Relaxed structures: amorphous Ge35Te46Se19

A learned potential made each cell by melting and quenching, and DFT then relaxed it at 0 K.

A cell of the glass, with its volume free (35 Ge, 19 Se and 46 Te atoms), relaxed in r2SCAN+rVV10:
100
Lattice="14.8665 0 0 0 14.8665 0 0 0 14.8665" pbc="T T T"
Te 7.698 0.065 0.037
Te 9.116 9.797 0.003
Te 8.573 4.254 0.264
Se 0.294 12.698 0.385
Te 3.262 0.101 0.49
Te 11.273 13.14 0.523
Se 14.269 2.271 0.804
Ge 11.956 3.369 0.916
Ge 11.084 8.361 0.976
Se 5.227 3.437 1.317
Te 6.531 6.877 1.334
Ge 0.841 4.078 1.534
Ge 8.642 1.97 1.555
Ge 3.395 11.065 1.686
Ge 13.316 12.295 1.837
Te 6.126 11.181 1.85
Ge 2.056 13.15 1.954
Te 13.234 9.609 2.078
Ge 3.99 1.721 2.379
Te 10.986 1.592 2.795
Ge 12.241 4.995 2.93
Te 14.676 6.008 2.945
Te 10.295 6.783 2.921
Ge 5.566 8.728 2.869
Ge 5.683 5.063 3.025
Te 2.876 8.899 3.08
Te 10.042 13.193 3.054
Te 1.985 2.833 3.565
Ge 7.373 2.051 3.706
Te 9.557 10.565 3.736
Se 0.694 10.494 3.863
Se 5.397 0.636 3.973
Ge 13.495 13.366 4.118
Ge 1.049 12.861 4.228
Se 7.359 4.298 4.519
Te 3.654 5.499 4.648
Ge 11.899 9.455 4.608
Te 13.411 0.947 4.673
Te 6.797 8.793 5.212
Te 11.507 4.206 5.424
Te 8.97 1.007 5.527
Te 4.337 11.243 5.896
Te 13.007 11.544 5.899
Te 14.088 7.608 6.095
Ge 4.86 7.286 6.192
Te 7.023 12.687 6.157
Te 2.597 8.83 6.286
Te 2.394 13.155 6.462
Ge 11.911 6.37 6.855
Te 4.813 1.816 6.981
Te 9.985 8.195 6.992
Ge 6.957 0.266 7.091
Te 0.771 5.654 7.393
Te 8.507 3.919 8.139
Te 10.373 12.217 8.127
Te 11.538 1.299 8.234
Ge 6.032 11.096 8.211
Te 5.553 6.94 8.707
Se 14.311 13.479 8.797
Ge 10.94 9.742 8.91
Te 1.96 9.441 9.011
Se 0.246 2.51 9.102
Se 13.287 9.661 9.2
Se 4.683 12.912 9.216
Te 11.913 5.665 9.412
Ge 6.39 4.563 9.48
Ge 9.393 1.916 9.55
Te 4.619 2.659 9.574
Ge 1.005 7.047 9.599
Te 7.535 0.026 9.69
Ge 12.041 13.862 9.775
Ge 8.364 12.191 9.996
Ge 0.19 0.393 10.143
Ge 12.962 2.887 10.252
Ge 13.522 7.529 10.296
Se 9.508 9.127 10.723
Se 2.429 5.814 11.089
Te 2.546 0.204 11.16
Te 4.409 9.148 11.207
Ge 4.332 11.792 11.275
Se 6.736 5.213 11.775
Te 10.031 2.438 12.015
Te 13.393 0.584 12.216
Te 9.83 12.913 12.162
Te 2.074 12.609 12.3
Se 13.936 4.456 12.561
Ge 10.314 10.428 12.607
Ge 13.164 8.041 12.705
Ge 7.731 3.316 12.84
Te 6.716 8.773 12.837
Se 5.951 12.587 12.845
Ge 0.992 5.771 13.009
Se 12.677 10.363 12.958
Te 5.977 1.445 13.25
Ge 0.369 2.364 13.258
Se 0.484 8.002 13.661
Te 11.549 6.538 14.026
Ge 5.55 10.633 14.158
Se 3.237 10.097 14.344
Se 2.407 4.746 14.669

A cell of the glass, with its volume free (35 Ge, 19 Se and 46 Te atoms), relaxed in r2SCAN+rVV10:
100
Lattice="14.9391 0 0 0 14.9391 0 0 0 14.9391" pbc="T T T"
Ge 9.438 14.795 0.425
Te 9.896 12.184 0.458
Ge 12.923 9.436 0.826
Te 2.452 9.824 1.11
Te 6.258 8.81 1.37
Te 14.481 7.5 1.468
Te 12.218 4.671 1.628
Te 10.458 9.021 1.561
Se 13.557 11.555 1.774
Te 11.636 0.568 2.005
Ge 10.037 2.866 2.189
Te 8.278 5.499 2.306
Te 7.706 0.76 2.51
Te 5.335 12.793 2.537
Ge 10.67 6.579 2.552
Ge 4.563 10.311 2.647
Ge 0.739 10.997 2.737
Te 2.856 3.289 2.785
Te 1.183 13.557 3.187
Ge 6.976 7.447 3.491
Te 5.356 3.803 3.85
Ge 3.515 13.396 4.301
Ge 12.852 4.585 4.47
Se 14.593 2.045 4.601
Te 4.96 6.346 4.752
Te 0.338 9.398 4.786
Te 8.426 14.377 4.814
Te 10.648 2.892 4.862
Se 4.052 9.59 4.889
Ge 1.554 3.5 5.046
Te 11.58 6.993 4.966
Te 8.245 8.929 5.091
Se 4.308 0.518 5.192
Se 0.841 5.81 5.251
Te 13.542 11.224 5.701
Se 12.476 14.324 5.905
Te 8.505 4.286 6.076
Ge 3.701 11.649 6.081
Ge 6.248 14.527 6.253
Ge 14.261 0.81 6.621
Ge 9.271 6.922 6.7
Se 1.296 14.528 7.078
Te 2.773 3.26 7.348
Te 5.813 12.274 7.436
Ge 0.223 12.414 7.418
Te 12.463 4.426 7.499
Ge 1.51 5.601 7.537
Se 9.951 12.304 7.715
Se 2.138 11.063 7.846
Se 7.168 1.069 7.881
Ge 11.776 13.762 8.118
Se 6.679 6.825 8.285
Se 2.917 7.42 8.271
Ge 6.807 4.365 8.435
Ge 13.124 2.08 8.496
Se 11.023 0.95 8.97
Te 14.287 5.782 9.036
Te 11.815 9.255 9.261
Te 13.737 12.881 9.615
Te 7.574 10.106 9.795
Ge 10.002 11.097 9.812
Te 10.299 6.527 9.937
Ge 5.978 1.308 9.971
Te 9.077 3.995 10.096
Ge 7.902 7.558 10.183
Te 4.941 3.657 10.286
Ge 2.27 7.65 10.569
Se 0.434 9.319 10.631
Te 1.664 1.39 10.906
Te 13.903 2.597 10.949
Te 4.14 14.583 10.86
Te 1.88 5.188 11.355
Ge 4.085 11.446 11.371
Ge 12.433 0.277 11.522
Ge 13.082 8.685 11.517
Te 8.056 0.845 11.575
Se 10.452 12.548 11.572
Te 3.887 8.8 12.245
Te 6.629 6.642 12.317
Se 1.959 12.367 12.39
Ge 8.272 4.612 12.57
Te 13.123 6.334 12.58
Se 9.973 9.112 12.722
Ge 1.189 9.903 13.075
Ge 8.768 11.294 13.056
Se 11.031 1.609 13.162
Ge 5.424 14.658 13.302
Te 13.233 10.532 13.357
Ge 1.167 1.113 13.476
Te 7.08 2.455 13.553
Te 14.22 14.187 13.676
Se 10.029 5.445 13.845
Te 5.4 11.892 13.773
Ge 0.33 7.36 13.862
Te 2.237 5.449 14.05
Ge 8.789 7.651 14.28
Te 14.718 3.085 14.639
Ge 12.811 1.249 14.695
Te 3.337 0.662 14.818
Ge 2.938 12.629 14.819

A cell of the glass, with its volume free (35 Ge, 19 Se and 46 Te atoms), relaxed in r2SCAN+rVV10:
100
Lattice="14.8555 0 0 0 14.8555 0 0 0 14.8555" pbc="T T T"
Ge 5.623 8.454 0.126
Te 12.403 11.333 0.251
Ge 14.042 9.337 0.41
Se 4.168 14.476 0.44
Ge 7.193 0.828 0.666
Ge 7.518 4.886 0.745
Se 8.845 2.794 0.842
Se 5.115 4.74 0.779
Te 9.013 13.576 0.786
Te 0.054 14.818 0.774
Ge 4.452 12.188 1.004
Te 11.773 5.142 1.109
Te 8.109 9.518 1.341
Ge 12.665 1.195 1.38
Se 1.931 5.057 1.695
Ge 2.058 7.411 1.875
Te 2.257 11.278 2.105
Te 13.525 3.426 2.422
Se 7.7 6.126 2.817
Te 14.599 8.319 2.76
Ge 5.311 5.812 2.906
Te 5.968 11.661 3.029
Te 10.988 0.064 3.069
Te 6.654 1.037 3.241
Ge 9.122 2.183 3.298
Te 4.104 8.117 3.328
Ge 8.189 13.22 3.42
Te 1.382 1.958 3.604
Te 14.006 13.167 3.562
Te 10.086 11.107 3.875
Ge 2.052 4.45 4.017
Ge 9.984 4.488 4.428
Te 11.299 7.447 4.806
Te 4.502 4.334 4.892
Te 2.054 13.445 5.421
Se 0.53 5.538 5.462
Te 7.152 8.303 5.702
Te 13.155 11.717 5.709
Te 7.726 4.6 5.89
Ge 1.532 1.078 6.046
Ge 1.657 7.737 5.979
Se 11.646 3.595 6.198
Ge 9.695 11.882 6.267
Ge 9.587 8.273 6.532
Te 7.247 12.769 6.47
Te 3.872 10.554 6.716
Te 11.098 13.97 6.867
Ge 12.345 6.085 7.03
Ge 4.315 13.269 7.065
Ge 6.455 10.338 7.185
Ge 0.055 13.09 7.178
Te 8.836 0.832 7.432
Te 14.208 0.773 7.411
Te 3.618 1.938 7.37
Te 14.418 8.686 7.584
Te 3.685 6.949 7.789
Se 10.148 10.165 7.873
Ge 10.333 2.842 8.066
Ge 8.73 4.727 8.22
Se 10.111 6.741 8.362
Te 0.762 3.693 8.925
Ge 3.705 9.379 9.269
Se 0.828 12.351 9.328
Se 4.043 13.265 9.518
Se 6.018 1.685 9.647
Ge 2.376 5.646 9.646
Ge 3.74 0.747 9.731
Te 6.447 9.614 9.66
Se 7.161 5.48 9.86
Te 13.18 12.346 9.899
Ge 14.271 7.853 10.01
Te 11.807 2.225 10.141
Se 12.574 6.174 10.38
Ge 13.644 4.076 10.552
Ge 5.794 3.741 10.791
Te 7.904 12.77 10.902
Se 1.379 7.173 11.153
Se 3.77 4.815 11.394
Te 13.187 9.539 11.71
Te 12.936 14.259 11.89
Te 8.858 0.292 11.972
Te 2.565 1.127 11.979
Te 9.928 4.567 12.189
Te 9.296 10.864 12.353
Te 6.632 7.423 12.669
Se 14.171 3.749 12.848
Ge 4.359 14.097 12.823
Te 1.437 12.055 12.911
Ge 6.496 0.839 12.986
Se 6.398 3.269 13.042
Te 13.389 7.45 13.597
Te 5.232 10.889 13.63
Ge 11.922 3.82 13.729
Ge 8.633 6.245 13.806
Ge 14.055 13.013 13.919
Se 11.524 1.476 14.154
Te 2.657 8.025 14.239
Ge 7.811 11.442 14.401
Ge 1.393 10.259 14.748
Te 10.138 8.167 14.799

A cell of the glass, with its volume free (35 Ge, 19 Se and 46 Te atoms), relaxed in r2SCAN+rVV10:
100
Lattice="14.5958 0 0 0 14.5958 0 0 0 14.5958" pbc="T T T"
Se 9.064 1.516 0.113
Ge 4.161 6.433 0.247
Ge 7.239 14.588 0.441
Ge 10.661 12.386 0.571
Te 12.915 1.621 0.844
Ge 2.472 12.276 0.821
Te 12.982 5.883 0.856
Ge 10.712 0.185 1.222
Te 6.577 6.031 1.174
Se 7.731 9.901 1.382
Se 1.489 14.367 1.42
Ge 5.373 10.143 1.55
Te 11.771 8.947 1.594
Te 2.008 3.223 1.755
Se 4.64 12.401 1.806
Te 2.237 5.995 1.943
Te 1.005 10.184 1.906
Ge 4.459 2.501 2.181
Te 10.903 4.952 2.567
Se 10.946 11.246 2.683
Te 7.837 13.425 2.789
Ge 5.923 4.296 2.954
Ge 14.314 12.793 3.249
Ge 10.684 7.364 3.466
Te 13.432 1.003 3.645
Te 8.158 3.163 3.579
Te 10.69 0.21 3.846
Te 4.815 9.243 3.932
Ge 6.982 0.936 4.119
Se 4.598 0.994 4.059
Ge 2.466 10.356 4.104
Te 8.207 7.651 4.209
Ge 13.829 9.019 4.247
Se 14.459 5.189 4.255
Te 2.053 12.853 4.792
Te 4.764 5.386 5.026
Te 8.628 10.257 5.07
Te 12.909 11.329 5.317
Se 11.864 7.757 5.637
Ge 12.934 5.59 5.956
Te 1.437 8.906 6.025
Ge 5.823 12.707 6.14
Te 11.138 3.702 6.243
Ge 1.489 5.347 6.193
Te 1.85 2.529 6.282
Te 7.697 0.244 6.552
Ge 4.235 3.443 6.716
Ge 0.41 11.355 7.035
Te 13.799 0.019 7.121
Ge 9.488 5.764 7.258
Ge 7.547 9.649 7.319
Te 5.48 7.907 7.431
Te 3.892 14.172 7.645
Ge 5.692 1.619 7.667
Se 7.581 4.175 7.766
Se 14.221 5.697 7.906
Se 6.474 11.573 8.219
Te 10.543 12.161 8.335
Ge 12.399 3.281 8.755
Se 3.928 4.685 8.768
Ge 11.901 14.267 8.845
Ge 6.113 5.633 8.905
Te 9.247 8.631 8.934
Te 13.692 9.76 8.957
Se 10.401 1.545 9.109
Se 3.068 11.08 9.099
Ge 0.815 13.979 9.259
Te 1.589 1.993 9.545
Te 10.865 5.426 9.628
Ge 4.509 9.218 9.601
Ge 1.362 9.648 10.111
Ge 8.601 12.971 10.116
Te 6.235 1.656 10.219
Se 2.76 7.7 10.222
Te 4.752 13.835 10.299
Ge 8.294 10.427 10.644
Se 13.333 14.1 10.79
Ge 8.948 4.24 11.257
Te 7.048 6.142 11.251
Se 6.06 9.644 11.374
Ge 12.085 11.803 11.432
Te 12.795 6.95 11.57
Ge 9.9 1.563 11.67
Se 10.246 13.471 12.01
Te 2.018 1.766 12.338
Te 12.392 2.678 12.369
Te 1.223 4.467 12.531
Te 3.915 5.08 12.629
Te 9.747 9.519 12.617
Te 0.911 10.195 12.653
Te 2.562 12.666 12.821
Ge 11.775 5.151 13.204
Te 6.744 12.751 13.212
Te 0.251 7.442 13.449
Se 9.453 5.223 13.489
Ge 0.288 14.382 13.766
Te 12.937 11.788 14.086
Te 4.07 8.959 14.216
Ge 8.648 11.259 14.197
Te 5.094 1.376 14.529

A cell of the glass, with its volume free (35 Ge, 19 Se and 46 Te atoms), relaxed in r2SCAN+rVV10:
100
Lattice="14.7406 0 0 0 14.7406 0 0 0 14.7406" pbc="T T T"
Se 2.801 12.789 0.372
Ge 3.925 10.608 0.542
Ge 12.804 9.356 0.603
Ge 1.098 7.343 0.879
Te 7.803 0.712 0.973
Te 12.818 0.737 1.362
Ge 0.513 1.744 1.669
Ge 7.248 3.317 1.737
Te 10.255 9.497 1.664
Te 13.431 7.051 1.793
Te 13.929 11.98 1.789
Te 6.201 11.332 1.987
Ge 9.19 7.11 2.091
Ge 1.607 12.829 2.418
Ge 3.053 4.851 2.53
Te 6.588 7.033 2.612
Se 11.671 2.564 2.693
Te 10.184 13.133 2.749
Te 5.536 13.961 2.716
Te 2.794 7.729 2.811
Te 0.445 3.978 2.979
Se 1.787 0.375 3.119
Te 4.955 2.475 3.059
Ge 12.429 12.458 3.923
Ge 0.796 9.383 4.036
Te 10.769 6.358 4.064
Te 2.554 11.438 4.381
Se 8.426 3.543 4.601
Ge 11.484 1.317 4.757
Te 9.264 14.689 4.856
Ge 2.93 4.764 5.069
Ge 6.673 7.121 5.226
Te 12.273 10.128 5.197
Ge 6.2 2.991 5.286
Te 13.4 14.382 5.379
Ge 8.723 5.74 5.541
Te 5.848 13.344 5.524
Te 2.707 2.215 5.802
Te 5.863 9.279 6.208
Se 11.639 3.102 6.343
Te 5.239 5.177 6.48
Te 0.981 5.775 6.549
Te 1.752 8.475 6.553
Ge 5.948 0.958 6.731
Te 14.087 2.756 7.02
Se 9.447 12.099 7.425
Se 8.226 1.136 7.602
Se 9.532 8.67 7.555
Se 9.156 4.917 7.741
Te 13.078 10.865 7.752
Te 2.096 13.922 8.066
Te 12.769 6.929 8.239
Ge 7.76 10.434 8.266
Te 2.756 2.704 8.501
Ge 14.712 8.859 8.614
Ge 8.263 13.732 8.64
Ge 4.318 0.428 8.732
Te 5.864 12.729 8.818
Se 2.638 11.58 8.944
Ge 8.782 6.889 8.967
Ge 11.354 9.135 9.332
Ge 13.357 2.327 9.527
Se 6.501 7.204 9.541
Te 13.439 14.564 10.121
Te 6.986 3.068 10.23
Te 11.055 3.265 10.171
Ge 12.098 5.633 10.595
Ge 10.418 11.755 10.62
Te 1.876 8.182 10.823
Se 9.22 14.018 10.784
Se 8.396 10.296 10.948
Te 0.522 3.481 10.95
Se 9.983 6.854 11.009
Ge 6.361 5.437 11.134
Se 3.99 5.209 11.214
Ge 2.741 12.279 11.283
Te 3.339 0.205 11.352
Ge 7.059 12.383 11.782
Te 0.209 12.054 12.061
Ge 14.015 5.859 12.356
Ge 0.266 9.484 12.409
Te 4.542 10.819 12.474
Te 12.608 8.494 12.57
Ge 6.838 2.167 12.685
Ge 3.333 6.968 12.721
Te 12.702 0.42 12.763
Ge 14.247 2.517 13.154
Te 5.414 0.048 13.42
Te 10.932 11.934 13.354
Te 9.232 1.882 13.536
Ge 6.95 5.836 13.545
Ge 9.35 9.724 13.694
Te 5.481 7.932 14.016
Se 12.985 4.282 14.055
Se 1.982 5.619 14.218
Se 1.534 1.855 14.274
Te 5.491 3.789 14.348
Te 8.183 12.057 14.445
Te 9.377 5.75 14.55
Se 1.198 9.508 14.607

A cell of the glass, with its volume free (35 Ge, 19 Se and 46 Te atoms), relaxed in r2SCAN+rVV10:
100
Lattice="14.7546 0 0 0 14.7546 0 0 0 14.7546" pbc="T T T"
Ge 3.37 8.941 0.021
Te 6.963 13.784 0.243
Te 9.297 5.188 0.388
Te 3.262 11.717 0.532
Ge 5.942 1.512 0.934
Te 14.118 1.062 1.102
Te 5.856 6.419 1.139
Te 2.28 4.49 1.19
Ge 9.267 12.962 1.319
Se 3.773 0.758 1.513
Ge 11.493 1.466 1.489
Se 6.74 9.932 1.47
Ge 1.181 13.463 1.505
Te 10.914 9.528 1.639
Te 14.063 11.557 1.773
Ge 5.53 11.983 1.756
Te 13.696 6.922 2.155
Ge 8.773 10.756 2.381
Te 11.156 3.81 2.522
Ge 3.778 6.021 2.702
Te 7.04 2.821 2.861
Te 2.726 8.427 2.935
Ge 11.151 7.27 3.126
Te 10.539 14.337 3.091
Te 0.139 3.287 3.771
Ge 4.056 14.721 3.779
Se 1.664 13.985 3.864
Ge 0.333 8.02 4.006
Te 6.642 0.526 4.316
Te 14.484 10.631 4.334
Te 5.107 12.239 4.279
Ge 11.577 11.009 4.452
Te 8.722 5.321 4.557
Se 8.697 11.2 4.789
Te 4.468 5.04 5.015
Te 11.004 2.38 5.289
Te 7.046 7.371 5.259
Te 13.847 14.349 5.27
Se 11.445 8.635 5.415
Ge 13.173 4.367 5.598
Ge 0.386 1.779 5.844
Ge 9.067 9.019 5.824
Te 4.057 9.209 5.999
Te 3.017 1.723 6.206
Te 0.498 6.595 6.367
Ge 3.158 6.745 6.546
Ge 9.773 4.249 6.702
Te 2.266 12.33 6.779
Ge 11.567 12.017 6.955
Te 11.731 14.718 7.238
Se 13.967 2.978 7.523
Te 8.755 0.072 7.613
Te 11.505 5.864 7.897
Ge 2.961 14.535 7.929
Se 13.695 11.595 7.977
Se 8.844 9.204 8.183
Te 8.034 3.255 8.358
Te 5.195 9.865 8.389
Ge 13.398 9.211 8.504
Te 5.409 13.858 8.623
Ge 1.297 4.912 8.71
Se 3.584 6.056 8.753
Ge 10.095 11.134 8.885
Ge 2.948 11.1 8.995
Te 7.549 5.911 9.18
Te 1.256 8.962 9.538
Te 1.163 0.479 9.644
Te 4.679 3.054 9.841
Ge 10.007 6.032 10.046
Ge 2.091 2.925 10.133
Ge 9.021 14.242 10.115
Se 8.387 11.972 10.376
Ge 5.349 0.692 10.672
Te 14.533 5.964 10.654
Te 11.89 10.146 10.674
Se 11.298 14.667 10.723
Ge 3.209 12.207 11.279
Se 10.579 4.131 11.389
Ge 10.453 8.082 11.45
Te 7.743 1.099 11.651
Ge 13.756 3.262 11.791
Ge 1.648 9.67 12.071
Te 4.281 9.845 12.1
Se 0.999 11.94 12.22
Se 3.628 6.192 12.404
Se 1.489 3.063 12.49
Te 8.224 8.861 12.547
Te 3.943 14.371 12.577
Ge 1.212 5.663 13.05
Te 7.678 6.199 12.985
Se 12 7.426 13.125
Ge 11.306 14.483 13.105
Te 13.856 0.197 13.219
Ge 11.276 5.177 13.416
Te 5.597 2.899 13.487
Se 0.957 8.582 14.022
Te 10.639 12.143 13.995
Se 13.231 4.068 14.105
Se 10.168 1.492 14.264
Ge 4.275 5.028 14.33
